Relaxed point defects in LaAsO4 (I41/amd)

Each is one defect in a periodic cell, named by the atoms that it adds and removes. Nearby atoms may have rearranged, and its site needn't be the most stable one. Unless it was free, the lattice is the bulk crystal's, which may come from another functional.

One interstitial He atom (As2HeLa2O8), relaxed in r2SCAN with the lattice free:
13
Lattice="-3.7218 -3.7096 -3.243 7.4592 -0.0164 6.4868 -7.4895 -7.4195 0.0491" pbc="T T T"
He -9.37 -10.931 -1.608
O -7.486 -7.835 -1.341
O -2.43 -5.371 -0.301
O -5.047 -5.53 -0.181
As -3.682 -5.441 0.831
La -0.05 -1.728 0.804
O -0.02 -4.133 1.362
O -3.499 -6.726 1.921
As -0.104 -5.452 2.429
La -3.736 -9.154 2.457
O 1.261 -5.547 3.439
O -1.356 -5.385 3.562
O 3.429 -3.025 4.579
